Relaxed structures: P-4m2 CdZnTe2(001) [zincblende (100)] on Amm2 BaTiO3(100)

4 cells of CdZnTe2(001) on 5 of BaTiO3(100), with [010] along [031]; the film is strained by +1.4% and +1.1% in the plane and −1.6% along its normal. The learned potential PET-MAD placed the film on the substrate, for up to three pairs of terminations. DFT then relaxed up to 6 Å on each side of the interface, with the rest of the substrate held and the rest of the film rigid, and the same atoms of each slab alone.

The interface (25 Ba, 16 Cd, 75 O, 32 Te, 25 Ti and 16 Zn atoms), relaxed in r2SCAN+rVV10:
189
Lattice="-8.0162 4.0134 0 -4.0345 -8.0268 0 0 0 56" pbc="T T F"
O -5.98 -5.962 6.573
Ba -8.033 -4.016 6.62
Ba -4.02 -4.016 6.62
O -9.983 -1.949 6.573
O -5.97 -1.949 6.573
O -1.956 -1.949 6.573
Ba -8.022 -0.002 6.62
Ba -4.009 -0.002 6.62
O -5.959 2.065 6.573
Ba -8.012 4.011 6.62
Ti -6.064 -6.054 8.465
O -7.977 -5.98 8.479
O -3.964 -5.98 8.479
O -10.003 -3.945 8.479
O -5.99 -3.945 8.479
Ti -10.067 -2.04 8.465
O -7.966 -1.967 8.479
Ti -6.053 -2.04 8.465
O -3.953 -1.967 8.479
Ti -2.04 -2.04 8.465
O -9.992 0.068 8.479
O -5.979 0.068 8.479
O -1.966 0.068 8.479
O -7.956 2.046 8.479
Ti -6.043 1.973 8.465
O -5.981 -5.965 10.508
Ba -12.045 -4.01 10.516
Ba -8.031 -4.01 10.516
Ba -4.018 -4.01 10.516
O -9.984 -1.951 10.508
O -5.971 -1.951 10.508
O -1.958 -1.951 10.508
Ba -8.021 0.003 10.516
Ba -4.007 0.003 10.516
O -5.96 2.062 10.508
Ti -6.077 -6.061 12.478
O -7.961 -5.971 12.478
O -3.948 -5.971 12.478
O -9.995 -3.932 12.478
O -5.982 -3.932 12.478
Ti -10.08 -2.048 12.478
O -7.951 -1.958 12.478
Ti -6.067 -2.048 12.478
O -3.937 -1.958 12.478
Ti -2.054 -2.048 12.478
O -9.985 0.081 12.478
O -5.971 0.081 12.478
O -1.958 0.081 12.478
Ti -6.056 1.965 12.478
O -7.94 2.055 12.478
O -5.981 -5.965 14.464
Ba -12.045 -4.008 14.464
Ba -8.032 -4.008 14.464
Ba -4.019 -4.008 14.464
O -9.984 -1.952 14.464
O -5.97 -1.952 14.464
O -1.957 -1.952 14.464
Ba -8.022 0.005 14.464
Ba -4.008 0.005 14.464
O -5.96 2.062 14.464
Ti -6.077 -6.061 16.45
O -7.961 -5.971 16.45
O -3.948 -5.971 16.45
O -9.995 -3.932 16.45
O -5.982 -3.932 16.45
Ti -10.08 -2.048 16.45
O -7.951 -1.958 16.45
Ti -6.067 -2.048 16.45
O -3.937 -1.958 16.45
Ti -2.054 -2.048 16.45
O -9.985 0.081 16.45
O -5.971 0.081 16.45
O -1.958 0.081 16.45
Ti -6.056 1.965 16.45
O -7.94 2.055 16.45
O -5.981 -5.965 18.435
Ba -12.045 -4.008 18.435
Ba -8.032 -4.008 18.435
Ba -4.019 -4.008 18.435
O -9.984 -1.952 18.435
O -5.97 -1.952 18.435
O -1.957 -1.952 18.435
Ba -8.022 0.005 18.435
Ba -4.008 0.005 18.435
O -5.96 2.062 18.435
Ti -6.092 -6.072 20.417
O -7.961 -5.973 20.427
O -3.943 -5.964 20.403
O -9.982 -3.92 20.42
O -5.992 -3.918 20.407
Ti -10.105 -2.056 20.408
Ti -6.095 -2.069 20.431
Ti -2.057 -2.058 20.386
O -3.911 -1.955 20.419
O -7.95 -1.947 20.428
O -9.978 0.093 20.415
O -5.958 0.096 20.416
O -1.95 0.096 20.429
Ti -6.045 1.948 20.41
O -7.916 2.061 20.413
O -5.967 -5.888 22.381
Ba -11.981 -4.015 22.429
Ba -4.058 -3.951 22.446
O -10.041 -1.966 22.405
O -5.97 -1.956 22.412
O -1.912 -1.938 22.393
Ba -8.001 0.01 22.383
Ba -8.073 -4.024 22.486
Ba -3.997 -0.063 22.459
O -5.961 2.056 22.452
O -9.876 0.119 24.201
O -1.912 0.114 24.168
Ti -6.068 -6.146 24.274
O -7.929 -5.996 24.276
O -4.001 -5.851 24.347
Ti -1.928 -2.091 24.267
O -8.042 -1.971 24.265
Ti -10.188 -1.936 24.317
Ti -6.303 -2.015 24.4
O -5.972 0.026 24.373
Ti -5.921 1.796 24.391
O -5.89 -3.832 24.533
O -10.136 -3.753 24.58
O -3.727 -2.007 24.582
O -7.856 2.146 24.555
Zn -4.403 -3.304 26.03
Zn -7.394 3.55 26.039
Te -2.458 -4.412 27.241
Te -6.381 -2.011 27.244
Te -1.417 0.431 27.249
Te -5.372 2.274 27.185
Cd -7.908 -3.885 28.688
Cd -1.929 -1.977 28.733
Cd -3.959 -5.992 29.034
Cd -5.893 0.163 28.953
Te -6.013 -4.908 30.573
Te -9.871 -2.984 30.57
Te -3.877 -0.95 30.556
Te -7.979 1.093 30.562
Zn -4.931 -2.941 32.003
Zn -8.939 -0.934 32.003
Zn -2.914 1.072 32.003
Zn -6.922 3.079 32.003
Te -2.927 -3.944 33.443
Te -6.935 -1.938 33.443
Te -0.91 0.069 33.443
Te -4.918 2.076 33.443
Cd -3.935 -5.951 35.143
Cd -7.944 -3.944 35.143
Cd -1.918 -1.937 35.143
Cd -5.926 0.069 35.143
Te -5.94 -4.948 36.843
Te -9.948 -2.941 36.843
Te -3.922 -0.934 36.843
Te -7.93 1.072 36.843
Zn -4.931 -2.941 38.283
Zn -8.939 -0.934 38.283
Zn -2.914 1.072 38.283
Zn -6.922 3.079 38.283
Te -2.927 -3.944 39.723
Te -6.935 -1.938 39.723
Te -0.91 0.069 39.723
Te -4.918 2.076 39.723
Cd -3.935 -5.951 41.423
Cd -7.944 -3.944 41.423
Cd -1.918 -1.937 41.423
Cd -5.926 0.069 41.423
Te -5.94 -4.948 43.123
Te -9.948 -2.941 43.123
Te -3.922 -0.934 43.123
Te -7.93 1.072 43.123
Zn -4.931 -2.941 44.563
Zn -8.939 -0.934 44.563
Zn -2.914 1.072 44.563
Zn -6.922 3.079 44.563
Te -2.923 -3.949 45.993
Te -6.941 -1.934 45.993
Te -0.916 0.072 45.993
Te -4.913 2.071 45.993
Cd -3.932 -5.955 47.708
Cd -7.942 -3.947 47.705
Cd -1.916 -1.941 47.705
Cd -5.923 0.065 47.708
Te -5.841 -4.757 49.462
Te -10.031 -3.115 49.466
Te -4.005 -1.108 49.466
Zn -8.933 -0.925 49.457
Zn -2.908 1.082 49.457
Te -7.832 1.263 49.462

The strained slab of P-4m2 CdZnTe2(001) [zincblende (100)] alone (16 Cd, 32 Te and 16 Zn atoms), relaxed in r2SCAN+rVV10:
64
Lattice="-8.0162 4.0134 0 -4.0345 -8.0268 0 0 0 35.84" pbc="T T F"
Te -2.751 -4.02 6.738
Zn -4.944 -2.926 6.746
Te -7.13 -1.823 6.743
Te -1.107 0.183 6.747
Te -4.743 2.002 6.739
Zn -6.935 3.098 6.749
Cd -3.935 -5.932 8.497
Cd -7.945 -3.93 8.492
Cd -1.921 -1.924 8.492
Cd -5.926 0.088 8.496
Te -5.943 -4.931 10.212
Te -9.954 -2.936 10.211
Te -3.928 -0.929 10.211
Te -7.934 1.09 10.21
Zn -4.936 -2.931 11.639
Zn -8.944 -0.924 11.639
Zn -2.919 1.083 11.639
Zn -6.927 3.089 11.639
Te -2.932 -3.934 13.079
Te -6.94 -1.927 13.079
Te -0.915 0.079 13.079
Te -4.923 2.086 13.079
Cd -3.941 -5.941 14.779
Cd -7.949 -3.934 14.779
Cd -1.924 -1.927 14.779
Cd -5.932 0.079 14.779
Te -5.945 -4.938 16.479
Te -9.953 -2.931 16.479
Te -3.928 -0.924 16.479
Te -7.936 1.083 16.479
Zn -4.936 -2.931 17.919
Zn -8.944 -0.924 17.919
Zn -2.919 1.083 17.919
Zn -6.927 3.089 17.919
Te -2.932 -3.934 19.358
Te -6.94 -1.927 19.358
Te -0.915 0.079 19.358
Te -4.923 2.086 19.358
Cd -3.941 -5.941 21.059
Cd -7.949 -3.934 21.059
Cd -1.924 -1.927 21.059
Cd -5.932 0.079 21.059
Te -5.945 -4.938 22.759
Te -9.953 -2.931 22.759
Te -3.928 -0.924 22.759
Te -7.936 1.083 22.759
Zn -4.936 -2.931 24.198
Zn -8.944 -0.924 24.198
Zn -2.919 1.083 24.198
Zn -6.927 3.089 24.198
Te -2.928 -3.939 25.628
Te -6.946 -1.924 25.629
Te -0.921 0.082 25.629
Te -4.919 2.081 25.628
Cd -3.938 -5.945 27.344
Cd -7.947 -3.937 27.341
Cd -1.922 -1.931 27.341
Cd -5.929 0.075 27.344
Te -5.847 -4.747 29.098
Te -10.036 -3.105 29.102
Te -4.011 -1.098 29.102
Zn -8.939 -0.914 29.093
Zn -2.913 1.092 29.093
Te -7.838 1.274 29.098

The interface (25 Ba, 16 Cd, 75 O, 32 Te, 25 Ti and 16 Zn atoms), relaxed in r2SCAN+rVV10:
189
Lattice="-8.0162 4.0134 0 -4.0345 -8.0268 0 0 0 57.6" pbc="T T F"
O -7.891 -5.929 7.069
O -3.878 -5.929 7.069
O -9.95 -3.867 7.07
O -5.936 -3.867 7.07
O -7.881 -1.916 7.069
O -3.867 -1.916 7.069
O -9.939 0.146 7.07
O -5.926 0.146 7.07
O -1.912 0.146 7.07
O -7.87 2.098 7.069
Ti -6.092 -6.077 7.19
Ti -10.095 -2.063 7.19
Ti -6.081 -2.063 7.19
Ti -2.068 -2.063 7.19
Ti -6.071 1.95 7.19
Ba -12.043 -4.007 8.987
Ba -8.029 -4.007 8.987
Ba -4.016 -4.007 8.987
Ba -8.018 0.006 8.987
Ba -4.005 0.006 8.987
O -5.973 -5.959 9.069
O -9.976 -1.945 9.069
O -5.963 -1.945 9.069
O -1.949 -1.945 9.069
O -5.952 2.068 9.069
Ti -6.096 -6.079 11.071
O -7.94 -5.962 11.055
O -3.927 -5.962 11.055
O -9.984 -3.913 11.056
O -5.971 -3.913 11.056
Ti -10.099 -2.066 11.071
Ti -6.086 -2.066 11.071
Ti -2.073 -2.066 11.071
O -7.93 -1.949 11.055
O -3.916 -1.949 11.055
O -9.974 0.1 11.056
O -5.96 0.1 11.056
O -1.947 0.1 11.056
Ti -6.075 1.947 11.071
O -7.919 2.064 11.055
O -5.981 -5.965 13.036
Ba -12.045 -4.008 13.036
Ba -8.032 -4.008 13.036
Ba -4.019 -4.008 13.036
O -9.984 -1.952 13.036
O -5.97 -1.952 13.036
O -1.957 -1.952 13.036
Ba -8.022 0.005 13.036
Ba -4.008 0.005 13.036
O -5.96 2.062 13.036
Ti -6.077 -6.061 15.022
O -7.961 -5.971 15.022
O -3.948 -5.971 15.022
O -9.995 -3.932 15.022
O -5.982 -3.932 15.022
Ti -10.08 -2.048 15.022
O -7.951 -1.958 15.022
Ti -6.067 -2.048 15.022
O -3.937 -1.958 15.022
Ti -2.054 -2.048 15.022
O -9.985 0.081 15.022
O -5.971 0.081 15.022
O -1.958 0.081 15.022
Ti -6.056 1.965 15.022
O -7.94 2.055 15.022
O -5.981 -5.965 17.008
Ba -12.045 -4.008 17.008
Ba -8.032 -4.008 17.008
Ba -4.019 -4.008 17.008
O -9.984 -1.952 17.008
O -5.97 -1.952 17.008
O -1.957 -1.952 17.008
Ba -8.022 0.005 17.008
Ba -4.008 0.005 17.008
O -5.96 2.062 17.008
Ti -6.077 -6.061 18.994
O -7.961 -5.971 18.994
O -3.948 -5.971 18.994
O -9.995 -3.932 18.994
O -5.982 -3.932 18.994
Ti -10.08 -2.048 18.994
O -7.951 -1.958 18.994
Ti -6.067 -2.048 18.994
O -3.937 -1.958 18.994
Ti -2.054 -2.048 18.994
O -9.985 0.081 18.994
O -5.971 0.081 18.994
O -1.958 0.081 18.994
Ti -6.056 1.965 18.994
O -7.94 2.055 18.994
O -5.984 -5.942 20.952
Ba -12.043 -4.009 20.965
Ba -8.053 -4.028 20.968
Ba -3.991 -4.028 20.968
O -9.961 -1.951 20.953
O -5.978 -1.96 21.024
O -1.979 -1.951 20.957
Ba -8.042 0.036 20.969
Ba -3.98 0.034 20.968
O -5.959 2.036 20.952
Ti -6.032 -2.009 22.881
O -7.976 -5.976 22.984
Ti -6.058 -6.047 23.025
O -3.959 -5.989 22.967
O -9.995 -3.962 22.977
O -5.979 -3.897 23.043
O -1.984 -3.942 22.987
Ti -10.074 -2.04 23.024
O -7.922 -1.958 23.046
Ti -2.033 -2.024 23.033
O -5.967 0.02 23.046
O -1.967 0.073 22.979
O -7.958 2.047 22.976
Ti -6.039 1.984 23.032
O -3.991 -1.949 23.053
O -5.972 -5.956 24.868
Ba -12.042 -4.007 24.918
Ba -8.052 -4.008 24.914
Ba -3.994 -4.025 24.908
O -10.001 -1.977 24.869
O -1.937 -1.925 24.874
Ba -8.045 0.022 24.91
Ba -3.967 0.029 24.933
O -5.962 2.051 24.87
O -5.982 -1.958 25.316
Zn -6.005 -1.991 27.172
Te -3.903 -2.999 28.332
Te -8.126 -1.024 28.33
Te -6.197 -6.918 28.355
Te -5.839 2.898 28.355
Zn -8.012 4.004 28.713
Cd -5.031 -4.882 30.048
Cd -7.002 0.861 30.048
Cd -8.98 -3.024 30.091
Cd -3.053 -0.997 30.093
Te -3.038 -6.024 31.74
Te -8.994 2.002 31.74
Te -7.021 -4.016 31.814
Te -5.013 -0.005 31.815
Zn -6.017 -2.011 33.217
Zn -10.025 -0.004 33.217
Zn -4 2.003 33.217
Zn -8.008 4.01 33.217
Te -4.013 -3.014 34.656
Te -8.021 -1.007 34.656
Te -1.995 1 34.656
Te -6.003 3.006 34.656
Cd -5.021 -5.021 36.356
Cd -9.029 -3.014 36.356
Cd -3.004 -1.007 36.356
Cd -7.012 1 36.356
Te -7.025 -4.017 38.056
Te -11.034 -2.01 38.056
Te -5.008 -0.004 38.056
Te -9.016 2.003 38.056
Zn -6.017 -2.011 39.496
Zn -10.025 -0.004 39.496
Zn -4 2.003 39.496
Zn -8.008 4.01 39.496
Te -4.013 -3.014 40.936
Te -8.021 -1.007 40.936
Te -1.995 1 40.936
Te -6.003 3.006 40.936
Cd -5.021 -5.021 42.636
Cd -9.029 -3.014 42.636
Cd -3.004 -1.007 42.636
Cd -7.012 1 42.636
Te -7.025 -4.017 44.336
Te -11.034 -2.01 44.336
Te -5.008 -0.004 44.336
Te -9.016 2.003 44.336
Zn -6.017 -2.011 45.776
Zn -10.025 -0.004 45.776
Zn -4 2.003 45.776
Zn -8.008 4.01 45.776
Te -4.008 -3.019 47.206
Te -8.027 -1.004 47.206
Te -2.001 1.003 47.206
Te -5.999 3.001 47.206
Cd -5.018 -5.025 48.921
Cd -9.028 -3.017 48.918
Cd -3.002 -1.01 48.918
Cd -7.009 0.995 48.921
Zn -8.028 -6.014 50.67
Te -6.927 -3.826 50.675
Te -11.117 -2.185 50.679
Te -5.091 -0.178 50.679
Zn -10.019 0.006 50.67
Te -8.918 2.194 50.675
